Relaxed surfaces of WN2Mg (P-6m2)

Miller indices refer to the conventional cell with roughly a = 2.9 Å, c = 5.4 Å. A slab's termination, or an adsorbate's site, needn't be the most stable one. Unless it was free, the lattice is the bulk crystal's, which may come from another functional.

A (0001) slab (6 Mg, 12 N and 6 W atoms), relaxed in r2SCAN:
24
Lattice="2.9037 0 0 0 5.0293 0 0 0 30.9337" pbc="T T F"
Mg 1.452 0.803 7.636
N 0 1.646 8.796
N 1.452 4.222 8.866
W 1.452 2.536 10.037
W 0 5.02 10.107
N 0 1.699 11.356
N 1.452 4.177 11.393
Mg 1.452 0.847 12.748
Mg 0 3.351 12.76
N 0 1.676 14.175
N 1.452 4.196 14.185
W 0 0.003 15.469
W 1.452 2.517 15.465
N 0 1.682 16.748
N 1.452 4.191 16.759
Mg 1.452 0.836 18.174
Mg 0 3.361 18.185
N 0 1.662 19.541
N 1.452 4.213 19.578
W 1.452 2.505 20.827
W 0 0.022 20.897
N 0 1.707 22.067
N 1.452 4.16 22.138
Mg 0 3.318 23.298

A (0001) slab (3 Mg, 6 N and 3 W atoms), relaxed in r2SCAN with the first 4 atoms held:
12
Lattice="2.9037 0 0 -1.4518 2.5147 0 0 0 29.5304" pbc="T T F"
N 0 1.676 12.768
W 0 0 14.064
N 0 1.676 15.359
Mg 1.452 0.838 16.762
N 0 1.676 7.509
W 0 0 8.592
N 0 1.676 9.955
Mg 1.452 0.838 11.314
N 0 1.676 18.176
W 0 0 19.47
N 0 1.676 20.775
Mg 1.452 0.838 22.144
